Relaxed surfaces of CrMn2CuO6 (C2/m)

Miller indices refer to the conventional cell with roughly a = 5.0 Å, b = 8.7 Å, c = 5.7 Å, beta = 101.0°. A slab's termination, or an adsorbate's site, needn't be the most stable one. Unless it was free, the lattice is the bulk crystal's, which may come from another functional.

A (001) slab with CO added as an adsorbate (1 C, 4 Cr, 4 Cu, 8 Mn and 25 O atoms, net moment 36 μB), relaxed in r2SCAN+U with the first 13 atoms held:
42
Lattice="5.0477 0 0 0.028 8.7267 0 0 0 25.4723" pbc="T T F"
Cu 2.786 3.908 6.503
O 1.195 0.958 7.717
O 3.628 2.474 7.682
O 1.177 3.824 7.693
O 3.692 5.263 7.682
O 1.154 6.793 7.729
O 3.681 8.186 7.7
Cr 4.508 0.952 8.64
Mn 4.52 6.761 8.638
Mn 2.046 8.216 8.643
Mn 1.97 2.348 8.712
Mn 4.553 3.86 8.708
Cr 1.978 5.353 8.745
O 2.795 0.94 9.625
O 0.333 2.429 9.636
O 0.255 5.313 9.642
O 2.882 6.819 9.63
O 2.849 3.819 9.718
O 0.345 8.202 9.654
Cu 2.815 3.935 11.524
Cu 0.223 8.306 11.452
O 2.691 1.098 13.333
O 2.716 4.044 13.33
O 2.781 6.924 13.325
O 0.169 8.417 13.251
O 0.213 2.58 13.359
O 0.159 5.423 13.351
Cr 1.059 6.897 14.247
Mn 3.534 8.378 14.247
Mn 1.05 1.161 14.253
Mn 0.996 4.028 14.335
Mn 3.571 5.486 14.334
Cr 3.559 2.561 14.358
O 1.896 5.45 15.245
O 1.858 8.421 15.246
O 4.451 1.001 15.287
O 1.816 2.549 15.257
O 4.416 4.065 15.284
O 4.395 7.001 15.272
Cu 0.162 8.421 16.656
C 0.346 8.166 18.39
O 0.471 7.96 19.499

A (001) slab with CO added as an adsorbate (1 C, 4 Cr, 4 Cu, 8 Mn and 25 O atoms, net moment 36 μB), relaxed in r2SCAN+U with the first 13 atoms held:
42
Lattice="5.0477 0 0 0.028 8.7267 0 0 0 25.4723" pbc="T T F"
Cu 2.786 3.908 6.503
O 1.195 0.958 7.717
O 3.628 2.474 7.682
O 1.177 3.824 7.693
O 3.692 5.263 7.682
O 1.154 6.793 7.729
O 3.681 8.186 7.7
Cr 4.508 0.952 8.64
Mn 4.52 6.761 8.638
Mn 2.046 8.216 8.643
Mn 1.97 2.348 8.712
Mn 4.553 3.86 8.708
Cr 1.978 5.353 8.745
O 2.795 0.942 9.626
O 0.331 2.43 9.636
O 0.255 5.315 9.643
O 2.88 6.821 9.631
O 2.854 3.809 9.719
O 0.347 8.193 9.654
Cu 0.392 8.004 11.45
Cu 2.967 3.634 11.521
O 0.489 7.818 13.244
O 3.011 0.478 13.326
O 3.032 3.444 13.326
O 0.482 4.803 13.345
O 3.109 6.305 13.317
O 0.539 1.964 13.354
Cr 1.382 6.283 14.227
Mn 3.854 7.766 14.243
Mn 1.37 0.544 14.256
Cr 3.882 1.945 14.341
Mn 1.32 3.413 14.336
Mn 3.893 4.871 14.337
O 2.215 4.842 15.242
O 2.179 7.803 15.237
O 4.766 0.389 15.281
O 2.142 1.937 15.252
O 4.734 3.448 15.279
O 4.725 6.393 15.267
Cu 0.469 7.767 16.647
C 0.683 7.66 18.392
O 0.83 7.587 19.515

A (001) slab with H2O added as an adsorbate (4 Cr, 4 Cu, 2 H, 8 Mn and 25 O atoms, net moment 36 μB), relaxed in r2SCAN+U with the first 13 atoms held:
43
Lattice="5.0477 0 0 0.028 8.7267 0 0 0 25.4723" pbc="T T F"
Cu 2.786 3.908 6.503
O 1.195 0.958 7.717
O 3.628 2.474 7.682
O 1.177 3.824 7.693
O 3.692 5.263 7.682
O 1.154 6.793 7.729
O 3.681 8.186 7.7
Cr 4.508 0.952 8.64
Mn 4.52 6.761 8.638
Mn 2.046 8.216 8.643
Mn 1.97 2.348 8.712
Mn 4.553 3.86 8.708
Cr 1.978 5.353 8.745
O 2.795 0.941 9.626
O 0.333 2.429 9.637
O 0.255 5.313 9.641
O 2.882 6.82 9.629
O 0.348 8.204 9.65
O 2.847 3.817 9.722
Cu 0.258 8.392 11.445
Cu 2.778 3.947 11.537
O 0.195 8.57 13.243
O 0.148 5.529 13.345
O 2.763 7.047 13.298
O 2.684 1.252 13.361
O 0.189 2.709 13.406
O 2.671 4.131 13.352
Cr 1.04 7.031 14.206
Mn 3.521 8.504 14.232
Mn 1.041 1.285 14.274
Mn 3.558 5.613 14.314
Cr 3.54 2.691 14.412
Mn 0.979 4.147 14.364
O 4.37 7.092 15.233
O 1.869 8.531 15.235
O 4.452 1.104 15.339
O 1.795 2.68 15.307
O 4.397 4.208 15.319
O 1.869 5.607 15.283
Cu 0.196 8.527 16.585
H 1.426 6.466 16.843
O 0.974 6.986 17.561
H 0.265 6.396 17.844

A (001) slab with H2O added as an adsorbate (4 Cr, 4 Cu, 2 H, 8 Mn and 25 O atoms, net moment 36 μB), relaxed in r2SCAN+U with the first 13 atoms held:
43
Lattice="5.0477 0 0 0.028 8.7267 0 0 0 25.4723" pbc="T T F"
Cu 2.786 3.908 6.503
O 1.195 0.958 7.717
O 3.628 2.474 7.682
O 1.177 3.824 7.693
O 3.692 5.263 7.682
O 1.154 6.793 7.729
O 3.681 8.186 7.7
Cr 4.508 0.952 8.64
Mn 4.52 6.761 8.638
Mn 2.046 8.216 8.643
Mn 1.97 2.348 8.712
Mn 4.553 3.86 8.708
Cr 1.978 5.353 8.745
O 2.794 0.94 9.627
O 0.333 2.428 9.637
O 0.256 5.313 9.641
O 2.882 6.82 9.63
O 0.349 8.202 9.646
O 2.844 3.815 9.726
Cu 0.296 8.354 11.439
Cu 2.759 3.874 11.545
O 0.267 8.499 13.236
O 2.752 1.181 13.344
O 2.862 6.979 13.33
O 0.245 2.636 13.403
O 2.675 4.017 13.361
O 0.263 5.468 13.374
Cr 1.128 6.991 14.211
Mn 3.605 8.449 14.229
Mn 1.113 1.202 14.274
Mn 3.679 5.54 14.342
Cr 3.59 2.612 14.411
Mn 1.025 4.026 14.367
O 1.972 8.483 15.209
O 4.538 1.026 15.346
O 1.85 2.584 15.316
O 4.457 4.105 15.33
O 4.5 7.125 15.278
O 1.916 5.548 15.378
H 1.71 5.887 16.308
Cu 0.224 8.342 16.615
O 1.127 7.036 17.534
H 0.538 6.555 18.126

A (001) slab with H2O added as an adsorbate (4 Cr, 4 Cu, 2 H, 8 Mn and 25 O atoms, net moment 36 μB), relaxed in r2SCAN+U with the first 13 atoms held:
43
Lattice="5.0477 0 0 0.028 8.7267 0 0 0 25.4723" pbc="T T F"
Cu 2.786 3.908 6.503
O 1.195 0.958 7.717
O 3.628 2.474 7.682
O 1.177 3.824 7.693
O 3.692 5.263 7.682
O 1.154 6.793 7.729
O 3.681 8.186 7.7
Cr 4.508 0.952 8.64
Mn 4.52 6.761 8.638
Mn 2.046 8.216 8.643
Mn 1.97 2.348 8.712
Mn 4.553 3.86 8.708
Cr 1.978 5.353 8.745
O 2.795 0.942 9.626
O 0.331 2.43 9.637
O 0.256 5.315 9.642
O 2.88 6.821 9.631
O 0.349 8.197 9.65
O 2.851 3.809 9.722
Cu 0.408 8.072 11.447
Cu 2.923 3.648 11.53
O 0.489 7.942 13.245
O 2.967 3.515 13.346
O 0.447 4.891 13.342
O 3.066 6.41 13.298
O 2.982 0.605 13.355
O 0.497 2.072 13.395
Cr 1.338 6.396 14.202
Mn 3.82 7.865 14.24
Mn 1.342 0.651 14.276
Mn 3.857 4.98 14.319
Cr 3.84 2.055 14.385
Mn 1.278 3.513 14.363
O 4.67 6.452 15.232
O 2.168 7.894 15.235
O 4.745 0.484 15.335
O 2.101 2.047 15.297
O 4.693 3.569 15.31
O 2.167 4.975 15.281
Cu 0.485 7.95 16.595
H 1.7 5.892 16.881
O 1.259 6.423 17.59
H 0.551 5.841 17.893

A (001) slab (4 Cr, 4 Cu, 8 Mn and 24 O atoms, net moment 36 μB), relaxed in r2SCAN+U with the first 13 atoms held:
40
Lattice="5.0477 0 0 0.028 8.7267 0 0 0 25.4723" pbc="T T F"
Cu 2.786 3.908 6.503
O 1.195 0.958 7.717
O 3.628 2.474 7.682
O 1.177 3.824 7.693
O 3.692 5.263 7.682
O 1.154 6.793 7.729
O 3.681 8.186 7.7
Cr 4.508 0.952 8.64
Mn 4.52 6.761 8.638
Mn 2.046 8.216 8.643
Mn 1.97 2.348 8.712
Mn 4.553 3.86 8.708
Cr 1.978 5.353 8.745
O 2.795 0.942 9.626
O 0.331 2.43 9.636
O 0.255 5.314 9.643
O 2.88 6.821 9.631
O 2.853 3.811 9.714
O 0.348 8.194 9.657
Cu 2.941 3.675 11.516
Cu 0.395 8.046 11.462
O 2.973 0.563 13.345
O 2.987 3.524 13.321
O 0.454 4.898 13.345
O 3.079 6.407 13.335
O 0.48 7.909 13.265
O 0.51 2.048 13.354
Cr 1.355 6.367 14.234
Mn 1.335 0.643 14.271
Cr 3.846 2.04 14.341
Mn 1.288 3.502 14.333
Mn 3.863 4.959 14.338
Mn 3.828 7.861 14.271
O 2.18 4.926 15.247
O 4.724 0.519 15.298
O 2.109 2.036 15.261
O 4.703 3.535 15.278
O 4.691 6.454 15.296
O 2.157 7.893 15.285
Cu 0.539 7.81 16.48
